Relaxed structures from a DFT study of interstitial H in amorphous In-Ga-Zn oxide (In:Ga:Zn = 1:3:6)

They can include metastable forms and reference structures, such as a clean host or a free molecule. Learned potentials proposed many of the starting structures, and made any amorphous part.

A periodic cell (Ga21In7O84Zn42), relaxed in r2SCAN:
154
Lattice="12.3624 0 0 0 12.3624 0 0 0 12.3624" pbc="T T T"
Zn 10.495 8.346 0.094
O 4.228 10.798 0.109
Zn 11.276 3.116 0.225
Ga 6.616 3.848 0.433
In 2.923 8.141 0.496
Ga 5.62 9.675 0.718
Zn 10.699 12.214 0.733
O 8.682 8.43 0.808
O 7.501 2.298 0.884
O 7.365 5.468 0.947
Ga 1.195 0.922 0.978
Zn 6.289 0.716 1.146
O 2.436 3.606 1.125
Zn 8.478 10.395 1.131
Zn 3.488 5.244 1.199
O 6.697 11.114 1.19
O 0.118 11.782 1.151
Zn 9.969 5.541 1.386
O 9.986 3.624 1.52
O 12.052 5.521 1.456
O 2.893 0.726 1.567
O 5.147 4.173 1.615
O 11.646 8.718 1.707
O 2.108 9.878 1.699
Ga 3.337 11.306 1.651
O 0.118 2.205 1.757
Ga 0.417 7.173 1.839
O 4.569 8.572 1.756
O 9.368 0.439 1.99
O 2.363 6.629 2.031
Ga 0.335 10.195 2.038
Ga 8.934 2.277 2.054
Zn 3.908 2.476 2.137
Zn 0.869 4.183 2.172
Ga 6.189 5.511 2.571
Zn 8.491 7.927 2.668
O 5.532 1.395 2.89
O 6.757 7.195 3.097
O 9.583 6.351 3.201
O 8.803 9.87 3.196
O 4.27 11.133 3.212
Ga 0.012 2.052 3.646
O 7.241 4.346 3.561
Zn 4.178 9.223 3.568
O 0.385 7.209 3.76
O 8.52 2.059 3.877
Zn 2.388 6.668 3.949
O 12.279 10.381 3.857
In 9.104 0.012 3.989
O 0.315 3.823 4.021
Zn 6.624 2.588 4.07
O 3.54 3.008 4.061
O 4.863 5.764 4.059
Ga 5.201 0.029 4.158
O 1.278 0.79 4.153
Zn 10.445 9.549 4.272
Ga 8.426 5.438 4.419
O 10.972 1.323 4.557
Zn 11.116 6.46 4.567
Zn 7.408 9.992 4.554
O 6.999 11.954 4.63
O 2.753 8.467 4.712
Zn 0.804 8.895 4.716
O 5.723 9.139 4.769
Ga 5.916 7.215 4.858
Ga 2.722 1.589 5.001
Ga 3.98 4.479 5.071
Zn 12.08 12.01 5.056
Zn 9.714 2.692 5.35
O 10.121 11.197 5.319
O 9.738 4.626 5.4
O 2.506 5.503 5.439
O 10.396 8.097 5.535
O 4.125 0.559 5.58
O 7.494 6.505 5.611
O 6.625 2.246 5.979
In 0.863 4.386 5.994
O 1.81 2.537 6.31
O 11.895 5.922 6.416
O 4.877 7.471 6.441
Zn 7.179 0.454 6.466
O 7.796 9.466 6.487
Zn 8.63 7.731 6.564
Ga 2.909 8.336 6.576
O 0.839 8.967 6.692
O 4.482 4.191 6.915
In 5.662 9.509 7.008
Zn 9.377 10.526 7.042
O 0.046 12.051 6.993
Zn 10.165 5.195 7.193
O 3.555 9.934 7.215
O 9.749 2.43 7.257
Ga 6.035 3.214 7.385
In 11.493 7.808 7.472
O 5.955 11.599 7.474
Zn 1.036 1.249 7.57
O 8.681 12.275 7.578
Zn 4.366 6.094 7.654
Ga 0.347 10.439 7.82
Zn 4.437 0.392 7.857
Zn 10.499 0.734 7.917
O 9.638 6.935 8.02
O 2.755 7.165 7.983
O 7.412 4.235 8.116
O 10.932 9.821 8.124
O 1.182 4.336 8.191
Zn 2.869 3.252 8.271
O 2.768 1.306 8.432
Zn 1.327 6.171 8.618
O 5.501 2.048 8.707
Ga 8.9 3.226 8.661
O 12.055 1.844 8.839
Zn 7.338 11.454 8.846
O 10.211 4.508 9.089
O 5.488 8.996 9.095
Zn 12.017 3.716 9.322
In 3.391 9.909 9.305
O 5.097 5.955 9.43
O 12.266 7.098 9.417
O 1.273 10.248 9.368
Zn 6.986 5.425 9.541
O 8.477 9.98 9.458
O 10.553 12.107 9.698
O 4.036 11.813 9.77
Zn 9.83 6.384 9.966
Zn 7.217 8.701 10.014
Ga 10.216 10.285 9.988
O 8.22 2.342 10.116
O 3.142 3.673 10.229
Zn 2.715 0.711 10.261
Ga 6.307 1.998 10.382
O 7.904 6.843 10.351
O 6.953 0.074 10.47
Zn 12.001 0.886 10.496
Zn 4.757 7.632 10.515
Zn 0.705 8.622 10.524
Ga 4.435 4.81 10.744
O 3.013 8.53 10.802
In 8.961 0.56 10.962
O 6.122 3.952 10.998
O 11.274 9.261 10.999
O 0.068 4.028 11.269
Zn 5.21 11.963 11.296
O 1.361 1.261 11.477
Zn 1.869 3.315 11.618
Zn 12.241 5.929 11.714
O 6.162 8.493 11.757
O 10.697 1.43 11.859
O 5.274 1.486 11.902
O 10.33 6.391 11.894
O 4.06 6.14 11.957
O 9.466 11.161 12.015
Zn 7.535 7.099 12.286
O 0.944 7.488 12.281

A periodic cell (Ga21HIn7O84Zn42, charge +1), relaxed in r2SCAN:
155
Lattice="12.3624 0 0 0 12.3624 0 0 0 12.3624" pbc="T T T"
Zn 10.458 8.349 0.102
O 4.169 10.735 0.075
Zn 11.257 3.1 0.225
Ga 6.614 3.884 0.456
In 2.859 8.131 0.517
Ga 5.566 9.621 0.704
Zn 10.706 12.197 0.721
O 7.391 2.254 0.838
O 8.629 8.464 0.79
Ga 1.188 0.932 0.959
O 7.365 5.492 0.961
O 6.635 11.124 1.03
Zn 6.165 0.716 1.13
Zn 8.442 10.437 1.083
O 2.412 3.604 1.181
Zn 3.462 5.242 1.202
O 0.121 11.777 1.157
O 9.877 3.587 1.431
Zn 9.887 5.513 1.377
O 11.983 5.497 1.47
O 2.872 0.71 1.604
O 5.13 4.191 1.624
Ga 3.304 11.288 1.622
O 4.552 8.495 1.744
O 11.606 8.717 1.719
O 2.087 9.852 1.721
O 0.095 2.204 1.763
Ga 0.354 7.153 1.842
O 9.313 0.396 1.94
Ga 8.86 2.227 2
O 2.315 6.607 2.03
Ga 0.312 10.189 2.045
Zn 3.843 2.482 2.194
Zn 0.825 4.186 2.196
Ga 6.152 5.532 2.584
Zn 8.467 7.94 2.646
O 5.478 1.383 2.881
O 6.731 7.21 3.114
O 4.332 11.074 3.123
O 9.534 6.352 3.187
O 8.773 9.895 3.174
Zn 4.17 9.185 3.539
Ga 12.356 2.035 3.645
O 7.193 4.352 3.57
O 8.483 2.044 3.834
O 0.35 7.174 3.761
Zn 2.343 6.635 3.943
O 12.261 10.371 3.862
In 9.099 0.001 3.966
Zn 6.591 2.581 4.054
O 3.553 2.976 4.133
O 0.31 3.8 4.055
O 4.825 5.781 4.078
Ga 5.169 12.352 4.131
O 1.25 0.785 4.177
Zn 10.417 9.542 4.257
Ga 8.383 5.45 4.414
O 10.935 1.309 4.533
Zn 7.387 9.991 4.535
Zn 11.084 6.407 4.563
O 6.974 11.949 4.611
O 2.73 8.459 4.691
Zn 0.751 8.86 4.702
O 5.695 9.151 4.796
Ga 5.887 7.223 4.866
Ga 2.7 1.55 5.042
Ga 3.963 4.484 5.099
Zn 12.071 12.006 5.073
Zn 9.701 2.7 5.305
O 10.116 11.195 5.313
O 9.719 4.639 5.369
O 4.018 0.368 5.544
O 2.49 5.517 5.477
O 10.395 8.077 5.513
O 7.449 6.502 5.628
O 6.542 2.209 5.956
In 0.865 4.348 6.029
Zn 7.167 0.438 6.443
O 1.834 2.506 6.378
O 11.892 5.889 6.421
O 4.826 7.507 6.46
Zn 8.638 7.716 6.538
Ga 2.867 8.253 6.532
O 7.817 9.462 6.468
H 3.347 10.752 6.554
O 0.855 8.927 6.677
O 4.485 4.208 6.936
In 5.738 9.476 7.031
Zn 9.386 10.54 7.04
O 0.153 12.015 6.987
O 3.517 9.984 7.131
O 9.737 2.449 7.225
Zn 10.159 5.172 7.179
Ga 6.044 3.222 7.367
In 11.476 7.781 7.459
O 5.949 11.574 7.481
O 8.679 12.292 7.57
Zn 1.134 1.172 7.693
Zn 4.356 6.102 7.673
Ga 0.325 10.398 7.819
Zn 10.501 0.776 7.929
Zn 4.516 0.419 8.03
O 9.62 6.915 8
O 2.77 7.229 8.033
O 7.418 4.24 8.096
O 10.919 9.796 8.111
O 1.227 4.362 8.232
Zn 2.868 3.248 8.253
O 2.852 1.331 8.55
Ga 8.909 3.239 8.649
Zn 1.335 6.203 8.631
O 5.574 2.052 8.71
O 12.062 1.842 8.823
Zn 7.359 11.499 8.85
O 10.223 4.508 9.081
O 5.374 8.995 9.074
Zn 12.027 3.714 9.32
O 1.282 10.151 9.337
O 5.068 5.894 9.44
O 12.232 7.073 9.407
O 8.439 9.981 9.447
Zn 6.978 5.428 9.515
In 3.374 9.98 9.457
O 10.61 12.09 9.668
O 4.123 11.83 9.812
Zn 9.815 6.392 9.948
Zn 7.154 8.721 10.01
Ga 10.182 10.289 10.01
O 8.259 2.362 10.119
O 3.19 3.495 10.309
O 7.873 6.861 10.315
Ga 6.352 1.996 10.394
O 7.014 0.109 10.504
Zn 12.133 0.865 10.483
Zn 3.258 1.176 10.523
Zn 4.692 7.561 10.53
Zn 0.663 8.584 10.522
Ga 4.434 4.727 10.758
O 2.976 8.49 10.826
In 9.047 0.589 10.925
O 6.138 3.915 11.018
O 11.235 9.221 10.979
O 0.043 4.039 11.271
Zn 5.345 11.813 11.314
O 1.451 1.286 11.492
O 5.063 1.419 11.724
Zn 1.811 3.333 11.674
Zn 12.172 5.923 11.723
O 6.109 8.463 11.721
O 10.782 1.397 11.835
O 4.009 6.074 11.924
O 10.265 6.395 11.895
O 9.48 11.156 11.965
Zn 7.537 7.101 12.252
O 0.886 7.472 12.293

A periodic cell (Ga21HIn7O84Zn42, charge +1), relaxed in HSE06:
155
Lattice="12.3624 0 0 0 12.3624 0 0 0 12.3624" pbc="T T T"
Zn 10.458 8.361 0.095
O 4.17 10.748 0.073
Zn 11.246 3.085 0.221
Ga 6.602 3.886 0.465
In 2.846 8.152 0.521
Ga 5.555 9.627 0.69
Zn 10.696 12.216 0.746
O 8.633 8.456 0.793
O 7.388 2.271 0.865
Ga 1.184 0.93 0.967
O 7.343 5.494 0.959
O 6.625 11.123 1.02
Zn 6.169 0.722 1.135
Zn 8.425 10.422 1.096
O 2.406 3.613 1.185
Zn 3.454 5.249 1.198
O 0.113 11.785 1.168
O 9.877 3.593 1.429
Zn 9.904 5.515 1.382
O 11.995 5.506 1.471
O 2.867 0.709 1.601
O 5.124 4.2 1.632
Ga 3.309 11.294 1.618
O 4.538 8.514 1.73
O 11.629 8.721 1.7
O 2.085 9.868 1.708
O 0.093 2.203 1.768
Ga 0.362 7.16 1.836
O 9.327 0.432 1.979
Ga 8.855 2.251 2.021
O 2.313 6.626 2.022
Ga 0.316 10.195 2.041
Zn 3.836 2.491 2.206
Zn 0.817 4.181 2.202
Ga 6.153 5.527 2.591
Zn 8.45 7.931 2.645
O 5.479 1.388 2.884
O 6.714 7.207 3.112
O 4.335 11.082 3.116
O 9.533 6.353 3.187
O 8.764 9.871 3.181
Zn 4.184 9.195 3.538
Ga 12.356 2.039 3.65
O 7.2 4.355 3.57
O 0.35 7.18 3.752
O 8.493 2.065 3.857
Zn 2.336 6.645 3.94
O 12.268 10.36 3.856
In 9.107 0.038 3.985
Zn 6.594 2.584 4.066
O 3.555 2.977 4.145
O 0.309 3.798 4.06
O 4.837 5.771 4.096
Ga 5.167 12.359 4.122
O 1.255 0.8 4.164
Zn 10.417 9.553 4.243
Ga 8.388 5.45 4.41
Zn 7.384 10.008 4.542
O 10.947 1.324 4.557
Zn 11.088 6.412 4.566
O 6.979 11.964 4.601
O 2.744 8.455 4.693
Zn 0.767 8.86 4.7
O 5.7 9.145 4.802
Ga 5.893 7.219 4.868
Ga 2.698 1.552 5.043
Ga 3.964 4.483 5.106
Zn 12.098 12.003 5.066
Zn 9.715 2.72 5.324
O 10.123 11.21 5.288
O 9.724 4.656 5.371
O 4.016 0.37 5.526
O 2.483 5.504 5.457
O 10.406 8.087 5.509
O 7.46 6.509 5.615
O 6.527 2.217 5.966
In 0.872 4.346 6.022
Zn 7.134 0.437 6.44
O 1.826 2.505 6.373
O 11.902 5.881 6.423
O 4.84 7.509 6.464
Zn 8.645 7.721 6.525
Ga 2.883 8.238 6.529
O 7.815 9.464 6.472
H 3.338 10.73 6.565
O 0.864 8.89 6.672
O 4.484 4.21 6.939
O 0.292 11.954 6.936
In 5.739 9.473 7.028
Zn 9.394 10.55 7.007
O 3.517 9.967 7.136
O 9.705 2.478 7.247
Zn 10.166 5.18 7.185
Ga 6.035 3.222 7.377
In 11.474 7.781 7.44
O 5.94 11.563 7.478
O 8.671 12.291 7.543
Zn 1.129 1.161 7.682
Zn 4.374 6.104 7.679
Ga 0.371 10.367 7.8
Zn 4.512 0.412 8.047
Zn 10.432 0.818 7.977
O 9.629 6.926 7.99
O 2.772 7.199 8.012
O 7.399 4.237 8.119
O 10.941 9.812 8.083
O 1.207 4.35 8.224
Zn 2.849 3.243 8.261
O 2.845 1.331 8.553
Zn 1.322 6.195 8.602
O 5.579 2.044 8.714
Ga 8.888 3.257 8.677
O 12.047 1.817 8.813
Zn 7.368 11.494 8.833
O 10.213 4.511 9.088
O 5.381 8.996 9.063
Zn 12.018 3.698 9.318
O 1.302 10.115 9.33
O 12.23 7.087 9.369
O 8.442 9.979 9.442
Zn 6.964 5.425 9.541
O 5.065 5.888 9.452
In 3.385 9.961 9.465
O 10.577 12.089 9.674
O 4.103 11.815 9.81
Zn 9.822 6.399 9.945
Ga 10.195 10.274 9.941
Zn 7.157 8.714 10.001
O 8.262 2.34 10.13
O 3.184 3.494 10.314
O 7.88 6.858 10.315
Ga 6.358 1.985 10.394
O 7.019 0.1 10.488
Zn 12.119 0.863 10.487
Zn 3.245 1.164 10.518
Zn 0.638 8.577 10.513
Zn 4.701 7.547 10.557
Ga 4.432 4.715 10.759
O 3.011 8.496 10.847
In 9.034 0.559 10.949
O 6.132 3.905 11.027
O 11.214 9.231 10.959
O 0.039 4.03 11.27
Zn 5.343 11.814 11.297
O 1.443 1.281 11.501
O 5.081 1.408 11.722
Zn 1.806 3.326 11.68
Zn 12.172 5.91 11.746
O 6.117 8.47 11.719
O 10.769 1.389 11.828
O 4.009 6.055 11.92
O 10.275 6.403 11.895
O 9.47 11.172 12.014
Zn 7.543 7.101 12.252
O 0.894 7.472 12.278

A periodic cell (Ga21HIn7O84Zn42, charge +1), relaxed in r2SCAN:
155
Lattice="12.3624 0 0 0 12.3624 0 0 0 12.3624" pbc="T T T"
O 4.232 10.634 0.03
Zn 10.504 8.339 0.112
Zn 11.226 3.126 0.154
Ga 6.665 3.929 0.49
In 2.876 8.106 0.49
Zn 10.722 12.255 0.707
O 8.681 8.449 0.821
Ga 5.609 9.548 0.759
O 7.408 2.292 0.872
O 7.418 5.519 1.018
Zn 8.47 10.408 1.05
O 6.659 11.095 1.009
O 2.453 3.583 1.146
O 3.042 0.639 1.224
Zn 6.242 0.703 1.162
Zn 3.454 5.267 1.226
O 0.103 11.833 1.245
Ga 1.202 0.994 1.302
O 9.85 3.624 1.386
Zn 9.918 5.536 1.4
O 11.987 5.557 1.444
O 5.159 4.263 1.626
Ga 3.334 11.206 1.558
O 12.335 2.349 1.683
O 2.061 9.85 1.702
O 4.515 8.501 1.793
O 11.6 8.749 1.756
O 9.284 0.418 1.905
Ga 0.372 7.19 1.861
Ga 8.885 2.26 2.012
Zn 3.985 2.589 2.119
Zn 0.835 4.225 2.112
O 2.313 6.613 2.067
Ga 0.298 10.225 2.075
Ga 6.184 5.574 2.632
Zn 8.483 7.93 2.672
O 5.504 1.422 2.868
O 4.312 11.082 3.092
O 9.564 6.345 3.233
O 6.747 7.255 3.153
O 8.726 9.922 3.19
O 1.382 1.01 3.379
Ga 12.272 2.166 3.601
O 7.212 4.352 3.593
Zn 4.132 9.198 3.602
O 0.359 7.236 3.782
O 8.509 2.019 3.855
O 0.161 3.955 3.944
O 12.244 10.407 3.908
In 8.972 12.292 3.886
O 3.537 3.115 4.007
Zn 2.339 6.674 3.994
Ga 5.123 0.021 4.09
Zn 6.622 2.582 4.094
O 4.866 5.819 4.115
Zn 10.387 9.509 4.247
O 10.982 1.271 4.509
Ga 8.426 5.419 4.455
Ga 2.588 1.631 4.634
Zn 11.12 6.426 4.576
Zn 7.349 9.966 4.595
O 6.901 11.944 4.628
Zn 0.78 8.911 4.739
O 2.73 8.464 4.789
O 5.652 9.159 4.831
Ga 5.914 7.243 4.938
Ga 3.994 4.517 5.092
Zn 11.825 11.953 5.106
O 3.888 0.57 5.327
O 9.976 11.171 5.287
Zn 9.7 2.613 5.367
O 9.716 4.555 5.42
O 2.47 5.452 5.445
O 10.38 8.081 5.537
O 7.494 6.488 5.642
O 1.305 2.251 5.829
In 0.828 4.303 5.923
O 6.568 2.19 5.998
Zn 7.159 0.402 6.47
O 11.919 5.884 6.451
O 4.925 7.483 6.547
O 7.741 9.459 6.532
Zn 8.611 7.731 6.59
Ga 2.801 8.376 6.674
O 0.816 8.966 6.721
H 3.367 1.202 6.809
O 4.485 4.172 6.936
O 0.003 12.031 6.969
In 5.592 9.512 7.092
Zn 9.348 10.5 7.056
Zn 10.172 5.169 7.188
O 9.814 2.373 7.283
O 3.499 9.935 7.349
Ga 6.054 3.207 7.395
Zn 1.049 1.267 7.476
In 11.474 7.789 7.479
O 5.934 11.617 7.566
O 8.685 12.268 7.59
O 3.044 1.364 7.738
Zn 4.326 6.089 7.676
Ga 0.299 10.438 7.842
Zn 10.572 0.688 7.939
O 9.629 6.9 8.015
O 2.678 7.074 7.952
O 1.284 4.16 8.083
O 7.443 4.208 8.111
O 10.895 9.794 8.114
Zn 4.645 0.389 8.413
Zn 3.041 3.263 8.369
Zn 1.236 6.03 8.499
Ga 8.938 3.205 8.662
O 5.505 2.149 8.821
Zn 7.404 11.409 8.848
O 12.22 1.764 8.877
O 10.263 4.468 9.072
O 5.446 9.121 9.219
Zn 12.061 3.639 9.298
O 12.268 7.016 9.395
In 3.308 10.069 9.446
O 1.196 10.251 9.396
Zn 6.978 5.435 9.492
O 5.079 5.93 9.454
O 8.481 9.951 9.51
O 10.65 12.068 9.683
Zn 9.849 6.369 9.953
Zn 7.197 8.684 10.049
Ga 10.229 10.267 10.027
O 3.91 11.985 10.033
O 8.249 2.358 10.139
O 3.189 3.562 10.294
O 7.904 6.828 10.32
O 7 0.102 10.456
Ga 6.357 2.033 10.468
Zn 4.699 7.647 10.493
Zn 0.713 8.555 10.496
Zn 12.191 0.806 10.554
Ga 4.427 4.793 10.785
O 2.941 8.523 10.786
In 9.051 0.559 10.886
O 11.27 9.168 10.967
O 6.117 3.938 11.073
O 0.056 4.066 11.221
Zn 5.463 11.696 11.312
Zn 3.28 0.855 11.479
Zn 1.792 3.284 11.638
O 1.385 1.301 11.671
Zn 12.194 5.944 11.706
O 10.742 1.416 11.788
O 6.15 8.395 11.785
O 5.186 1.369 11.864
O 3.973 6.132 11.946
O 10.275 6.396 11.889
O 9.521 11.153 11.966
Zn 7.608 7.078 12.259
O 0.895 7.493 12.312

A periodic cell (Ga21HIn7O84Zn42, charge +1), relaxed in HSE06:
155
Lattice="12.3624 0 0 0 12.3624 0 0 0 12.3624" pbc="T T T"
O 4.218 10.605 0.033
Zn 10.512 8.318 0.09
Zn 11.235 3.112 0.173
Ga 6.668 3.935 0.518
In 2.849 8.103 0.488
Zn 10.696 12.274 0.717
O 8.687 8.434 0.801
Ga 5.583 9.528 0.773
O 7.397 2.3 0.921
O 7.458 5.51 1.015
Zn 8.437 10.377 0.986
O 6.638 11.073 0.995
O 2.505 3.59 1.135
O 3.017 0.57 1.223
Zn 6.225 0.705 1.171
Zn 3.487 5.29 1.218
O 0.081 11.836 1.234
Ga 1.204 0.975 1.298
O 9.873 3.588 1.438
Zn 9.926 5.503 1.365
O 12.004 5.545 1.425
Ga 3.323 11.154 1.569
O 0.015 2.36 1.668
O 5.183 4.313 1.68
O 11.599 8.738 1.731
O 2.026 9.829 1.694
Ga 0.367 7.185 1.843
O 4.474 8.494 1.795
O 9.259 0.408 1.917
Ga 0.269 10.225 2.047
Ga 8.869 2.251 2.056
Zn 0.886 4.238 2.091
O 2.31 6.601 2.074
Zn 4.006 2.636 2.152
Ga 6.239 5.563 2.68
Zn 8.48 7.906 2.653
O 5.483 1.407 2.881
O 4.31 11.034 3.099
O 9.626 6.346 3.179
O 6.744 7.258 3.157
O 8.665 9.9 3.219
O 1.391 1.027 3.377
O 7.307 4.302 3.541
Ga 12.295 2.196 3.574
Zn 4.152 9.148 3.633
O 0.362 7.256 3.756
O 8.496 1.954 3.892
O 0.236 3.968 3.921
O 12.201 10.429 3.874
In 8.87 12.225 3.853
O 3.569 3.099 4.044
Zn 2.303 6.691 4.009
Ga 5.074 0.006 4.086
Zn 6.626 2.57 4.114
O 4.993 5.761 4.249
Zn 10.342 9.543 4.257
Ga 8.568 5.33 4.373
O 11.021 1.317 4.491
Ga 2.579 1.636 4.645
Zn 11.144 6.458 4.579
Zn 7.261 9.921 4.617
O 6.841 11.903 4.627
Zn 0.739 8.941 4.681
O 2.697 8.478 4.825
O 5.6 9.031 4.917
Ga 6.061 7.156 5.031
Ga 4.006 4.496 5.13
Zn 11.794 11.986 5.079
O 3.846 0.538 5.325
O 9.948 11.216 5.262
Zn 9.734 2.561 5.381
O 9.856 4.505 5.368
O 2.482 5.436 5.413
O 7.715 6.434 5.535
O 10.424 8.11 5.534
O 1.321 2.277 5.844
In 0.834 4.315 5.903
O 6.499 2.175 6.008
Zn 7.093 0.38 6.469
O 11.962 5.921 6.456
O 7.755 9.459 6.526
Zn 8.629 7.74 6.566
Ga 2.578 8.549 6.694
O 0.734 9.072 6.689
H 3.339 1.198 6.825
O 5.553 7.319 6.838
O 4.455 4.168 6.977
Zn 9.324 10.538 7.037
O 12.313 12.07 6.962
Zn 10.208 5.167 7.155
In 5.617 9.429 7.167
O 9.769 2.397 7.308
Ga 6.023 3.195 7.415
O 3.538 9.914 7.38
Zn 1.031 1.284 7.474
In 11.437 7.825 7.487
Zn 4.325 6.147 7.636
O 5.914 11.572 7.58
O 8.654 12.29 7.573
O 3.032 1.361 7.751
O 2.691 7.116 7.792
Zn 10.54 0.721 7.949
Ga 0.217 10.507 7.873
O 9.627 6.882 7.993
O 1.269 4.187 8.064
O 7.416 4.226 8.076
O 10.85 9.816 8.12
Zn 4.633 0.374 8.42
Zn 3.021 3.278 8.366
Zn 1.25 6.07 8.391
Ga 8.902 3.241 8.679
O 5.521 2.119 8.832
O 12.211 1.784 8.881
Zn 7.397 11.447 8.851
O 10.252 4.481 9.058
Zn 6.95 5.695 9.175
Zn 12.06 3.661 9.296
O 12.32 7.078 9.312
O 5.411 9.166 9.303
O 1.202 10.262 9.358
O 5.047 5.944 9.453
O 8.456 9.985 9.534
In 3.309 10.072 9.475
O 10.632 12.086 9.682
Zn 9.814 6.348 9.939
O 3.909 11.97 10.044
O 8.235 2.374 10.147
Zn 7.176 8.741 10.107
Ga 10.193 10.297 10.06
O 3.184 3.598 10.278
O 7.888 6.871 10.274
O 7.014 0.117 10.475
Ga 6.34 2.036 10.496
Zn 4.682 7.643 10.528
Zn 0.699 8.566 10.479
Zn 12.185 0.838 10.557
Ga 4.457 4.788 10.778
O 2.91 8.525 10.789
In 9.048 0.587 10.881
O 11.255 9.182 10.951
O 6.059 3.872 11.146
O 0.065 4.053 11.223
Zn 5.471 11.677 11.318
Zn 3.273 0.796 11.511
Zn 1.815 3.276 11.63
O 1.39 1.301 11.674
Zn 12.201 5.919 11.721
O 10.73 1.419 11.79
O 6.148 8.375 11.82
O 5.181 1.317 11.884
O 3.975 6.134 11.932
O 10.281 6.38 11.858
O 9.512 11.171 11.952
Zn 7.606 7.049 12.233
O 0.889 7.482 12.305

A periodic cell (Ga21HIn7O84Zn42, charge +1), relaxed in r2SCAN:
155
Lattice="12.3624 0 0 0 12.3624 0 0 0 12.3624" pbc="T T T"
Zn 10.479 8.31 0.113
O 4.194 10.767 0.126
Zn 11.274 3.089 0.248
Ga 6.624 3.851 0.405
In 2.879 8.162 0.525
Zn 10.698 12.215 0.706
O 7.413 2.23 0.823
O 8.662 8.457 0.815
Ga 5.579 9.632 0.754
Ga 1.219 0.899 0.905
O 7.408 5.445 0.914
Zn 6.178 0.695 1.122
Zn 8.442 10.418 1.06
O 6.654 11.117 1.118
O 0.118 11.769 1.098
O 2.439 3.621 1.156
Zn 3.493 5.259 1.222
Zn 9.918 5.485 1.345
O 9.92 3.557 1.5
O 12.022 5.492 1.456
O 2.89 0.71 1.591
O 5.16 4.166 1.601
O 0.145 2.177 1.728
O 11.628 8.706 1.712
Ga 3.335 11.292 1.699
Ga 0.389 7.149 1.838
O 4.522 8.561 1.805
O 2.086 9.878 1.759
O 9.3 0.362 1.935
Ga 8.862 2.203 2.017
Ga 0.299 10.2 2.021
O 2.349 6.63 2.054
Zn 3.857 2.465 2.169
Zn 0.859 4.179 2.186
Ga 6.221 5.48 2.554
Zn 8.475 7.939 2.672
O 5.515 1.362 2.9
O 9.616 6.361 3.142
O 6.745 7.175 3.064
O 8.725 9.911 3.242
O 4.296 11.124 3.256
O 7.341 4.291 3.447
Ga 0.065 1.989 3.602
Zn 4.156 9.207 3.63
O 0.374 7.207 3.756
O 12.201 10.405 3.836
O 8.496 1.968 3.864
In 9.018 12.258 3.936
Zn 6.615 2.595 4.006
O 0.315 3.763 4.021
Zn 2.362 6.691 3.977
O 3.534 2.943 4.091
O 4.939 5.665 4.087
Ga 5.208 0.031 4.228
O 1.292 0.725 4.178
Ga 8.521 5.369 4.325
Zn 10.387 9.565 4.303
O 10.982 1.274 4.465
Zn 11.117 6.477 4.561
Zn 0.748 8.92 4.642
Zn 7.323 9.969 4.628
O 2.704 8.479 4.786
O 5.679 9.033 4.821
O 6.958 11.945 4.817
Ga 5.991 7.111 4.869
Ga 2.697 1.552 5.053
Ga 3.965 4.438 5.064
Zn 12.043 12.006 5.079
Zn 9.868 2.691 5.194
O 9.851 4.588 5.333
O 2.496 5.462 5.402
O 10.072 11.216 5.366
O 7.631 6.428 5.511
O 10.383 8.095 5.534
O 4.11 0.537 5.658
O 6.566 2.35 5.929
In 0.849 4.365 5.983
O 1.76 2.503 6.336
O 11.925 5.95 6.425
Zn 8.602 7.695 6.546
O 7.745 9.414 6.54
Zn 7.801 1.1 6.564
O 5.226 7.241 6.567
H 6.342 11.651 6.568
Ga 2.588 8.513 6.656
O 0.731 9.068 6.661
O 4.38 4.143 6.941
O 12.343 12.101 7.032
O 9.472 2.291 7.126
Zn 10.172 5.22 7.134
In 5.598 9.242 7.087
Zn 9.316 10.478 7.062
O 3.554 9.909 7.287
Ga 5.968 3.261 7.382
O 5.918 11.451 7.43
In 11.435 7.83 7.486
Zn 4.245 6.07 7.635
Zn 1.069 1.23 7.684
O 8.669 12.233 7.661
Zn 4.392 0.396 7.803
Zn 10.538 0.704 7.922
O 2.674 7.168 7.876
Ga 0.228 10.493 7.884
O 9.604 6.906 8.01
O 7.364 4.26 8.097
O 10.859 9.81 8.149
Zn 2.848 3.267 8.228
O 1.182 4.34 8.201
O 2.794 1.348 8.51
O 5.579 1.966 8.63
Ga 8.862 3.251 8.608
Zn 1.256 6.183 8.57
O 11.97 1.87 8.808
Zn 7.301 11.444 8.852
O 10.208 4.468 8.985
O 5.433 8.991 9.191
Zn 12.016 3.725 9.333
O 4.996 5.903 9.425
O 12.219 7.097 9.405
In 3.352 10.008 9.399
O 1.226 10.2 9.356
Zn 6.913 5.494 9.473
O 8.433 9.982 9.486
O 4.151 11.859 9.716
O 10.628 12.082 9.699
Zn 9.799 6.384 9.947
O 8.223 2.344 10.064
Zn 7.178 8.71 10.069
Ga 10.157 10.298 10.085
Ga 6.31 1.968 10.34
O 3.181 3.503 10.285
O 7.871 6.843 10.339
Zn 3.259 1.172 10.445
O 6.989 0.085 10.489
Zn 12.114 0.88 10.479
Zn 4.685 7.596 10.533
Zn 0.677 8.604 10.533
Ga 4.412 4.745 10.759
O 2.958 8.543 10.822
In 9.022 0.596 10.9
O 6.108 3.895 10.981
O 11.236 9.207 11.001
O 0.042 4.031 11.268
Zn 5.286 11.815 11.28
O 1.452 1.283 11.447
O 5.054 1.418 11.705
Zn 1.821 3.329 11.664
Zn 12.21 5.921 11.722
O 10.747 1.416 11.828
O 6.12 8.451 11.799
O 4.019 6.098 11.937
O 10.291 6.362 11.873
O 9.471 11.16 11.95
Zn 7.532 7.096 12.286
O 0.916 7.469 12.295
